Relaxed structures from a DFT study of Sc on Si's site at the extrinsic stacking fault on (111) in Si (Fd-3m)

They can include metastable forms, forms that only their symmetry keeps from distorting, and reference structures, such as a clean host or a free molecule. Many lattices were held, and may come from another functional. Learned potentials proposed many of the starting structures, and made any amorphous part.

A periodic cell with the fault and a point defect at one site (1 Sc and 239 Si atoms, charge -1), relaxed in r2SCAN:
240
Lattice="11.54 -6.6626 0 0 13.3252 0 0 0 31.4439" pbc="T T T"
Si 5.774 -3.332 2.345
Si 9.619 -3.331 2.343
Si 0.001 0.001 2.344
Si 3.847 0.001 2.343
Si 7.695 0.001 2.342
Si 1.924 3.331 2.343
Si 5.769 3.331 2.345
Si 9.619 3.334 2.343
Si 0.001 6.666 2.345
Si 3.848 6.664 2.342
Si 7.696 6.664 2.343
Si 1.924 9.996 2.343
Si 7.698 -4.443 3.135
Si 1.924 -1.109 3.134
Si 5.771 -1.109 3.129
Si 9.619 -1.11 3.129
Si 0.002 2.221 3.133
Si 3.845 2.22 3.135
Si 7.695 2.223 3.128
Si 1.925 5.553 3.128
Si 5.772 5.553 3.128
Si 9.619 5.554 3.133
Si 0.002 8.889 3.135
Si 3.848 8.885 3.129
Si 7.699 -4.445 5.493
Si 1.922 -1.11 5.492
Si 5.769 -1.111 5.484
Si 9.617 -1.111 5.484
Si 0 2.219 5.492
Si 3.841 2.218 5.493
Si 7.694 2.222 5.484
Si 1.923 5.552 5.484
Si 5.771 5.552 5.484
Si 9.618 5.553 5.492
Si 0 8.89 5.494
Si 3.846 8.884 5.484
Si 9.624 -5.556 6.291
Si 3.847 -2.221 6.275
Si 7.693 -2.221 6.27
Si 1.917 1.107 6.291
Si 5.771 1.111 6.27
Si 9.617 1.11 6.27
Si 0 4.442 6.275
Si 3.848 4.442 6.27
Si 7.694 4.442 6.275
Si 1.923 7.773 6.27
Si 5.77 7.774 6.27
Si 0 11.112 6.291
Si 7.69 -2.221 8.624
Si 11.539 -2.222 8.631
Si 5.77 1.111 8.624
Si 9.615 1.107 8.624
Si 3.848 4.442 8.624
Si 7.692 4.441 8.631
Si 1.921 7.77 8.624
Si 5.766 7.773 8.624
Si 3.845 11.103 8.631
Si 1.918 1.107 8.655
Si 11.538 4.445 8.655
Si 9.619 7.77 8.655
Si 9.612 -3.328 9.417
Si 3.852 0 9.418
Si 7.692 -0.001 9.41
Si 11.539 -0.001 9.414
Si 1.926 3.335 9.418
Si 5.769 3.331 9.414
Si 9.613 3.324 9.418
Si 3.845 6.662 9.41
Si 7.686 6.663 9.418
Si 1.924 9.987 9.418
Si 5.769 9.993 9.414
Si 11.539 6.662 9.48
Si 9.607 -3.329 11.768
Si 3.851 0.002 11.768
Si 7.691 -0.002 11.761
Si 11.537 -0.005 11.768
Si 1.927 3.334 11.768
Si 5.77 3.331 11.768
Si 9.613 3.321 11.768
Si 3.844 6.661 11.761
Si 7.683 6.664 11.768
Si 1.921 9.984 11.769
Si 5.764 9.994 11.768
Si 11.537 6.661 11.865
Si 11.538 -4.37 12.609
Si 5.774 -1.111 12.56
Si 9.61 -1.107 12.56
Si 3.848 2.221 12.556
Si 7.688 2.213 12.56
Si 11.537 2.215 12.556
Si 9.55 5.513 12.61
Si 1.925 5.556 12.56
Si 5.761 5.551 12.56
Si 3.847 8.876 12.56
Si 7.687 8.884 12.556
Si 1.984 12.177 12.609
Sc 11.537 6.66 14.796
Si 5.823 -1.122 14.93
Si 9.596 -1.059 14.93
Si 3.845 2.22 14.927
Si 7.655 2.176 14.93
Si 11.539 2.219 14.928
Si 5.712 5.54 14.93
Si 1.94 5.603 14.93
Si 3.881 8.839 14.931
Si 7.691 8.883 14.928
Si 11.538 -4.119 14.954
Si 9.332 5.388 14.956
Si 2.203 12.051 14.954
Si 9.557 -3.246 15.729
Si 3.948 0.005 15.728
Si 7.691 -0.002 15.725
Si 11.538 0.001 15.713
Si 9.568 3.236 15.729
Si 5.766 3.328 15.713
Si 1.979 3.416 15.728
Si 3.844 6.661 15.725
Si 7.586 6.668 15.729
Si 1.968 9.899 15.729
Si 5.77 9.991 15.713
Si 0 -0.001 17.69
Si 5.771 -3.333 18.066
Si 9.61 -3.341 18.072
Si 3.842 0.009 18.072
Si 7.693 -0.001 18.074
Si 1.929 3.322 18.072
Si 5.768 3.329 18.066
Si 9.627 3.329 18.073
Si -0.001 6.664 18.067
Si 3.846 6.662 18.074
Si 7.697 6.672 18.073
Si 1.912 9.992 18.073
Si 1.847 1.066 18.764
Si -0.001 4.439 18.839
Si 7.694 4.441 18.839
Si 9.691 7.728 18.764
Si 3.844 11.104 18.839
Si -0.001 11.19 18.764
Si 7.693 -2.223 18.857
Si 5.768 1.11 18.856
Si 9.617 1.11 18.856
Si 3.845 4.439 18.856
Si 1.921 7.773 18.857
Si 5.77 7.772 18.856
Si 9.63 -5.559 21.156
Si 3.847 -2.221 21.214
Si 7.694 -2.222 21.226
Si 1.911 1.103 21.156
Si 5.77 1.111 21.226
Si 9.618 1.111 21.226
Si 0.001 4.442 21.213
Si 3.847 4.441 21.226
Si 7.694 4.442 21.213
Si 1.923 7.774 21.226
Si 5.772 7.773 21.226
Si 0.001 11.119 21.156
Si 5.768 -3.33 22.01
Si 9.62 -3.347 21.988
Si 0.001 0 21.983
Si 3.832 0.006 21.988
Si 7.694 0 22.013
Si 1.921 3.315 21.988
Si 5.773 3.333 22.01
Si 9.63 3.342 21.988
Si 0.001 6.66 22.01
Si 3.847 6.662 22.013
Si 7.709 6.668 21.988
Si 1.912 10.004 21.988
Si 9.62 -3.336 24.346
Si 0.002 0.001 24.34
Si 3.843 0.002 24.346
Si 1.924 3.326 24.346
Si 9.623 3.337 24.346
Si 7.701 6.665 24.346
Si 1.921 9.999 24.346
Si 5.771 -3.33 24.362
Si 7.695 0.001 24.364
Si 5.773 3.333 24.361
Si 0.002 6.662 24.362
Si 3.849 6.664 24.364
Si 7.697 -4.442 25.14
Si 1.922 -1.107 25.138
Si 5.767 -1.107 25.141
Si 9.619 -1.116 25.141
Si 0.002 2.218 25.138
Si 3.847 2.221 25.14
Si 7.7 2.225 25.141
Si 1.925 5.547 25.141
Si 5.777 5.556 25.141
Si 9.622 5.555 25.138
Si 0.002 8.887 25.14
Si 3.843 8.888 25.141
Si 7.697 -4.441 27.497
Si 1.925 -1.108 27.495
Si 5.77 -1.108 27.498
Si 9.62 -1.112 27.498
Si 0.003 2.221 27.495
Si 3.848 2.222 27.497
Si 7.698 2.224 27.498
Si 1.926 5.551 27.498
Si 5.775 5.555 27.498
Si 9.62 5.554 27.495
Si 0.003 8.886 27.497
Si 3.847 8.887 27.498
Si 9.62 -5.551 28.285
Si 3.848 -2.218 28.287
Si 7.695 -2.22 28.284
Si 1.925 1.112 28.285
Si 5.773 1.113 28.284
Si 9.62 1.111 28.284
Si 0.003 4.441 28.287
Si 3.851 4.443 28.284
Si 7.698 4.444 28.287
Si 1.925 7.774 28.284
Si 5.772 7.776 28.284
Si 0.003 11.107 28.285
Si 9.62 -5.551 30.641
Si 3.849 -2.219 30.644
Si 7.696 -2.22 30.641
Si 1.925 1.112 30.642
Si 5.772 1.112 30.641
Si 9.62 1.112 30.641
Si 0.002 4.443 30.644
Si 3.849 4.443 30.641
Si 7.696 4.443 30.644
Si 1.925 7.775 30.641
Si 5.773 7.775 30.641
Si 0.002 11.107 30.642
Si 5.773 -3.33 31.431
Si 9.619 -3.33 31.43
Si 0.003 0.002 31.431
Si 3.849 0.002 31.43
Si 7.696 0.002 31.429
Si 1.926 3.332 31.43
Si 5.772 3.332 31.431
Si 9.62 3.333 31.43
Si 0.003 6.665 31.432
Si 3.849 6.664 31.429
Si 7.697 6.665 31.43
Si 1.925 9.996 31.43

A periodic cell with the fault and a point defect at one site (1 Sc and 239 Si atoms, charge -1), relaxed in r2SCAN:
240
Lattice="11.54 -6.6626 0 0 13.3252 0 0 0 31.4439" pbc="T T T"
Si 5.77 -3.332 2.338
Si 9.617 -3.333 2.338
Si 0 0 2.339
Si 3.845 0 2.338
Si 7.693 0 2.337
Si 1.923 3.329 2.338
Si 5.769 3.331 2.338
Si 9.617 3.332 2.338
Si 0 6.663 2.338
Si 3.847 6.662 2.337
Si 7.695 6.663 2.338
Si 1.922 9.995 2.338
Si 7.694 -4.442 3.125
Si 1.923 -1.11 3.125
Si 5.769 -1.11 3.121
Si 9.616 -1.112 3.121
Si 0 2.22 3.125
Si 3.846 2.22 3.125
Si 7.695 2.221 3.121
Si 1.923 5.551 3.121
Si 5.771 5.553 3.121
Si 9.617 5.552 3.125
Si 0 8.884 3.124
Si 3.845 8.884 3.121
Si 7.694 -4.443 5.479
Si 1.922 -1.111 5.48
Si 5.767 -1.11 5.473
Si 9.616 -1.114 5.473
Si 0 2.219 5.48
Si 3.845 2.219 5.479
Si 7.696 2.221 5.473
Si 1.923 5.549 5.473
Si 5.772 5.553 5.473
Si 9.617 5.552 5.48
Si 0 8.884 5.479
Si 3.844 8.884 5.473
Si 9.618 -5.554 6.269
Si 3.846 -2.222 6.262
Si 7.689 -2.22 6.257
Si 1.922 1.109 6.269
Si 5.773 1.112 6.257
Si 9.617 1.105 6.257
Si 0 4.441 6.262
Si 3.85 4.443 6.257
Si 7.693 4.441 6.262
Si 1.923 7.768 6.257
Si 5.766 7.775 6.257
Si 0 11.105 6.269
Si 7.686 -2.219 8.609
Si 1.921 1.107 8.625
Si 5.776 1.113 8.609
Si 9.617 1.101 8.609
Si 0 4.44 8.616
Si 3.853 4.444 8.609
Si 7.693 4.44 8.617
Si 1.922 7.764 8.609
Si 5.763 7.775 8.609
Si 9.618 7.77 8.625
Si 0 11.105 8.625
Si 3.846 11.103 8.617
Si 9.607 -3.327 9.391
Si 3.856 0.003 9.392
Si 7.693 -0.002 9.402
Si 1.932 3.335 9.391
Si 5.771 3.331 9.405
Si 9.616 3.319 9.391
Si 0 6.659 9.405
Si 3.846 6.661 9.402
Si 7.683 6.666 9.391
Si 1.924 9.982 9.391
Si 5.768 9.993 9.405
Si 0 13.324 9.431
Si 9.609 -3.324 11.738
Si 3.859 -0.001 11.739
Si 1.931 3.339 11.738
Si 9.612 3.317 11.738
Si 7.681 6.662 11.738
Si 1.928 9.98 11.739
Si 7.693 -0.003 11.757
Si 5.77 3.329 11.761
Si 0 6.66 11.761
Si 3.847 6.66 11.757
Si 5.77 9.991 11.761
Si 0 13.323 11.796
Si 3.844 2.217 12.54
Si 0 2.262 12.518
Si 9.58 5.528 12.518
Si 0 8.884 12.54
Si 7.696 8.879 12.54
Si 1.96 12.191 12.519
Si 5.774 -1.113 12.552
Si 9.614 -1.11 12.552
Si 7.692 2.215 12.552
Si 1.926 5.553 12.552
Si 5.766 5.55 12.553
Si 3.848 8.877 12.552
Si 0.001 2.509 14.836
Si 9.368 5.406 14.837
Si 2.169 12.072 14.839
Si 5.813 -1.117 14.928
Si 9.598 -1.073 14.928
Si 3.845 2.217 14.917
Si 7.669 2.183 14.928
Si 5.727 5.546 14.928
Si 1.942 5.588 14.928
Si 3.871 8.846 14.928
Si 0.001 8.883 14.917
Si 7.696 8.88 14.917
Sc 11.536 -6.661 15.5
Si 9.587 -3.274 15.704
Si 3.912 -0.008 15.704
Si 7.693 -0.002 15.717
Si 5.768 3.327 15.704
Si 9.58 3.274 15.705
Si 1.953 3.388 15.704
Si 0 6.662 15.703
Si 3.847 6.66 15.717
Si 7.628 6.655 15.705
Si 1.96 9.938 15.704
Si 5.772 9.989 15.704
Si 9.619 -3.338 18.06
Si 3.843 -0.002 18.06
Si 7.694 -0.003 18.066
Si 1.923 3.324 18.06
Si 5.768 3.326 18.059
Si 9.621 3.332 18.06
Si 0.001 6.664 18.059
Si 3.847 6.66 18.066
Si 7.699 6.661 18.061
Si 1.921 9.994 18.06
Si 5.774 9.988 18.06
Si 0.001 13.322 18.138
Si 7.698 -2.225 18.849
Si 5.768 1.104 18.849
Si 9.616 1.111 18.849
Si 0.001 4.44 18.843
Si 3.844 4.437 18.849
Si 7.693 4.438 18.843
Si 1.925 7.774 18.849
Si 5.774 7.767 18.849
Si 3.848 11.101 18.843
Si 1.921 1.106 18.869
Si 9.62 7.769 18.869
Si 0.001 11.105 18.869
Si 7.694 -2.224 21.223
Si 1.939 1.116 21.236
Si 5.772 1.108 21.223
Si 9.618 1.107 21.223
Si 0.001 4.437 21.22
Si 3.849 4.439 21.223
Si 7.696 4.44 21.22
Si 1.924 7.769 21.223
Si 5.77 7.77 21.223
Si 9.603 7.778 21.236
Si 0.001 11.085 21.236
Si 3.846 11.102 21.22
Si 9.617 -3.329 22.019
Si 3.853 -0.004 22.019
Si 7.695 -0.003 22.011
Si 1.926 3.333 22.019
Si 5.773 3.329 22.01
Si 9.615 3.325 22.019
Si 0.001 6.658 22.01
Si 3.848 6.66 22.011
Si 7.69 6.658 22.019
Si 1.928 9.987 22.019
Si 5.769 9.992 22.01
Si 0.001 13.322 22
Si 9.619 -3.33 24.369
Si 3.851 -0.006 24.369
Si 7.694 -0.003 24.365
Si 1.923 3.333 24.369
Si 5.771 3.329 24.364
Si 9.613 3.328 24.369
Si 0.001 6.66 24.364
Si 3.848 6.66 24.365
Si 7.691 6.657 24.369
Si 1.928 9.99 24.369
Si 5.771 9.991 24.364
Si 0.001 13.323 24.354
Si 0.001 2.217 25.147
Si 3.848 2.218 25.148
Si 9.619 5.55 25.148
Si 0.001 8.881 25.148
Si 7.695 8.881 25.148
Si 1.923 12.213 25.148
Si 5.773 -1.114 25.153
Si 9.618 -1.11 25.153
Si 7.692 2.217 25.153
Si 5.769 5.548 25.153
Si 1.924 5.552 25.153
Si 3.85 8.88 25.153
Si 7.694 -4.443 27.502
Si 5.772 -1.113 27.506
Si 9.617 -1.11 27.506
Si 0.001 2.219 27.502
Si 3.847 2.219 27.502
Si 7.692 2.218 27.506
Si 5.769 5.549 27.506
Si 1.924 5.552 27.506
Si 9.618 5.551 27.502
Si 0.001 8.882 27.502
Si 3.849 8.881 27.506
Si 1.923 12.213 27.502
Si 9.618 -5.554 28.287
Si 3.847 -2.222 28.288
Si 7.695 -2.223 28.29
Si 1.924 1.109 28.287
Si 5.77 1.108 28.29
Si 9.617 1.11 28.29
Si 0.001 4.44 28.288
Si 3.846 4.439 28.29
Si 7.694 4.44 28.288
Si 1.924 7.773 28.29
Si 5.772 7.771 28.29
Si 0.001 11.103 28.287
Si 9.617 -5.553 30.641
Si 3.846 -2.221 30.642
Si 7.694 -2.222 30.643
Si 1.923 1.11 30.641
Si 5.769 1.11 30.643
Si 9.617 1.111 30.643
Si 0 4.441 30.642
Si 3.846 4.44 30.643
Si 7.694 4.441 30.642
Si 1.923 7.773 30.643
Si 5.771 7.772 30.643
Si 0 11.104 30.641
Si 5.77 -3.332 31.428
Si 9.617 -3.333 31.428
Si 0 -0.001 31.428
Si 3.846 0 31.428
Si 7.694 -0.001 31.427
Si 1.923 3.33 31.428
Si 5.77 3.331 31.428
Si 9.618 3.332 31.428
Si 0 6.662 31.428
Si 3.847 6.662 31.427
Si 7.695 6.662 31.428
Si 1.923 9.994 31.428

A periodic cell with the fault and a point defect at one site (1 Sc and 239 Si atoms, charge -1), relaxed in r2SCAN:
240
Lattice="11.54 -6.6626 0 0 13.3252 0 0 0 31.4439" pbc="T T T"
Si 9.613 -3.332 2.339
Si 0.002 0.001 2.332
Si 3.845 -0.001 2.339
Si 7.687 0.001 2.332
Si 11.537 -0.001 2.339
Si 1.921 3.33 2.339
Si 5.768 3.329 2.339
Si 9.616 3.33 2.338
Si 3.845 6.656 2.332
Si 7.692 6.662 2.338
Si 1.921 9.991 2.339
Si 5.768 9.991 2.339
Si 11.538 -4.443 3.122
Si 5.768 -1.112 3.122
Si 9.608 -1.108 3.115
Si 3.845 2.219 3.126
Si 7.692 2.219 3.122
Si 11.538 2.219 3.126
Si 1.921 5.551 3.122
Si 5.768 5.551 3.122
Si 9.621 5.554 3.115
Si 3.845 8.874 3.115
Si 7.691 8.882 3.126
Si 1.921 12.213 3.122
Si 11.538 -4.442 5.475
Si 5.768 -1.113 5.475
Si 9.604 -1.106 5.465
Si 3.845 2.219 5.481
Si 7.692 2.22 5.475
Si 11.538 2.22 5.481
Si 1.92 5.551 5.475
Si 5.769 5.551 5.475
Si 9.626 5.557 5.465
Si 3.845 8.87 5.465
Si 7.692 8.882 5.481
Si 1.922 12.212 5.475
Si 11.525 -2.214 6.239
Si 7.706 4.448 6.239
Si 3.845 11.087 6.239
Si 9.617 -5.552 6.265
Si 7.69 -2.221 6.265
Si 1.92 1.108 6.264
Si 5.77 1.108 6.264
Si 9.613 1.11 6.265
Si 3.845 4.442 6.264
Si 1.922 7.769 6.265
Si 5.768 7.769 6.265
Si 0 11.104 6.265
Si 9.618 -5.551 8.621
Si 7.689 -2.22 8.621
Si 11.518 -2.21 8.583
Si 1.923 1.11 8.618
Si 5.768 1.11 8.618
Si 9.612 1.112 8.621
Si 3.845 4.44 8.618
Si 7.713 4.452 8.583
Si 1.922 7.768 8.621
Si 5.769 7.768 8.621
Si 0.002 11.105 8.621
Si 3.845 11.079 8.583
Si 9.614 -3.328 9.401
Si 0.002 0.001 9.41
Si 3.845 -0.038 9.365
Si 7.689 0.001 9.41
Si 11.535 -0.001 9.401
Si 1.89 3.349 9.365
Si 5.801 3.349 9.364
Si 9.617 3.334 9.401
Si 3.846 6.658 9.41
Si 7.697 6.661 9.401
Si 1.925 9.989 9.401
Si 5.767 9.989 9.401
Si 3.846 -0.029 11.7
Si 1.898 3.344 11.7
Si 5.793 3.344 11.7
Si 5.768 -3.331 11.758
Si 9.617 -3.332 11.758
Si 0.002 0.001 11.768
Si 7.689 0.001 11.768
Si 9.614 3.331 11.758
Si -0.001 6.66 11.758
Si 3.846 6.658 11.768
Si 7.692 6.66 11.758
Si 1.923 9.994 11.758
Si 3.846 2.22 12.275
Si 9.615 -1.111 12.549
Si 5.774 5.545 12.55
Si 9.617 5.552 12.549
Si -0.001 8.882 12.546
Si 3.846 8.881 12.549
Si 7.692 8.882 12.546
Si 1.93 -1.113 12.55
Si 5.761 -1.113 12.55
Si 0.002 2.227 12.55
Si 7.69 2.227 12.55
Si 1.918 5.545 12.55
Si 11.492 -4.43 14.93
Si 5.782 -1.16 14.93
Si 9.612 -1.109 14.926
Sc 3.845 2.218 14.871
Si 7.74 2.233 14.93
Si 1.887 5.586 14.93
Si 5.804 5.586 14.93
Si 9.62 5.553 14.926
Si -0.001 8.883 14.922
Si 3.846 8.878 14.926
Si 7.693 8.882 14.922
Si 1.91 12.166 14.93
Si 9.583 -3.327 15.706
Si 0.004 0.002 15.705
Si 7.687 0.002 15.705
Si 11.517 0.026 15.707
Si 9.649 3.336 15.706
Si 3.846 6.655 15.705
Si 7.714 6.688 15.706
Si 1.911 9.961 15.706
Si 5.782 9.96 15.706
Si 3.846 -0.21 15.789
Si 1.743 3.434 15.788
Si 5.948 3.434 15.788
Si 9.616 -3.329 18.064
Si 3.846 -0.042 18.101
Si 7.693 -0.001 18.06
Si 11.537 -0.002 18.064
Si 9.616 3.334 18.064
Si 1.887 3.351 18.101
Si 5.805 3.351 18.1
Si 3.846 6.662 18.06
Si 7.696 6.66 18.064
Si 1.926 9.991 18.064
Si 5.767 9.992 18.064
Si -0.001 13.324 18.06
Si 9.616 -5.55 18.849
Si 7.691 -2.223 18.85
Si 1.924 1.11 18.844
Si 5.768 1.11 18.844
Si 9.617 1.112 18.849
Si 3.846 4.44 18.844
Si 1.92 7.771 18.85
Si 5.772 7.771 18.849
Si 0.002 11.102 18.849
Si 11.521 -2.211 18.896
Si 7.711 4.451 18.896
Si 3.846 11.082 18.896
Si 9.618 -5.55 21.226
Si 7.688 -2.222 21.226
Si 1.921 1.109 21.219
Si 5.77 1.109 21.219
Si 9.614 1.113 21.226
Si 3.846 4.442 21.219
Si 1.921 7.769 21.226
Si 5.771 7.769 21.226
Si 0.003 11.103 21.226
Si 11.521 -2.212 21.257
Si 7.71 4.451 21.257
Si 3.846 11.083 21.257
Si 9.606 -3.333 22.027
Si 0 0 22.014
Si 3.846 -0.005 22.01
Si 7.691 0 22.014
Si 11.535 0.008 22.027
Si 1.919 3.332 22.01
Si 5.773 3.332 22.01
Si 9.626 3.329 22.027
Si 3.846 6.66 22.014
Si 7.697 6.671 22.027
Si 1.917 9.985 22.027
Si 5.775 9.985 22.027
Si 9.61 -3.335 24.376
Si 3.845 -0.001 24.363
Si 7.692 -0.001 24.366
Si 11.538 0.004 24.376
Si 1.922 3.33 24.363
Si 5.768 3.33 24.363
Si 9.62 3.328 24.376
Si 3.845 6.661 24.366
Si 7.692 6.667 24.376
Si 11.539 6.662 24.366
Si 1.917 9.989 24.376
Si 5.773 9.99 24.376
Si 3.845 2.22 25.148
Si 5.768 -1.111 25.151
Si 9.614 -1.111 25.153
Si -0.001 2.22 25.15
Si 7.691 2.22 25.151
Si 11.538 2.219 25.167
Si 1.922 5.55 25.151
Si 5.769 5.55 25.15
Si 9.616 5.551 25.153
Si 3.845 8.881 25.153
Si 7.692 8.882 25.167
Si 1.922 12.214 25.15
Si 11.538 -4.443 27.504
Si 5.767 -1.112 27.504
Si 9.614 -1.111 27.507
Si 3.845 2.219 27.501
Si 7.691 2.219 27.504
Si 11.538 2.219 27.516
Si 5.768 5.55 27.504
Si 1.921 5.55 27.504
Si 9.615 5.551 27.506
Si 3.845 8.881 27.506
Si 7.691 8.882 27.516
Si 1.922 12.214 27.504
Si 7.691 -2.221 28.292
Si 11.538 -2.222 28.29
Si 1.923 1.11 28.288
Si 5.767 1.11 28.288
Si 9.613 1.109 28.292
Si 3.845 4.439 28.288
Si 7.692 4.44 28.29
Si 11.539 4.442 28.292
Si 1.922 7.77 28.292
Si 5.767 7.77 28.292
Si 9.616 7.772 28.292
Si 3.845 11.103 28.29
Si 7.69 -2.222 30.645
Si 11.538 -2.222 30.644
Si 1.923 1.11 30.641
Si 5.766 1.11 30.641
Si 9.613 1.109 30.645
Si 3.844 4.438 30.641
Si 7.691 4.44 30.644
Si 11.539 4.441 30.644
Si 1.922 7.77 30.645
Si 5.767 7.77 30.645
Si 9.616 7.772 30.645
Si 3.845 11.103 30.644
Si 9.614 -3.333 31.429
Si 0.001 0 31.425
Si 3.845 -0.001 31.429
Si 7.688 0 31.425
Si 11.538 -0.001 31.429
Si 1.922 3.33 31.429
Si 5.768 3.33 31.429
Si 9.615 3.33 31.429
Si 3.845 6.658 31.425
Si 7.692 6.661 31.429
Si 1.921 9.992 31.429
Si 5.768 9.992 31.429
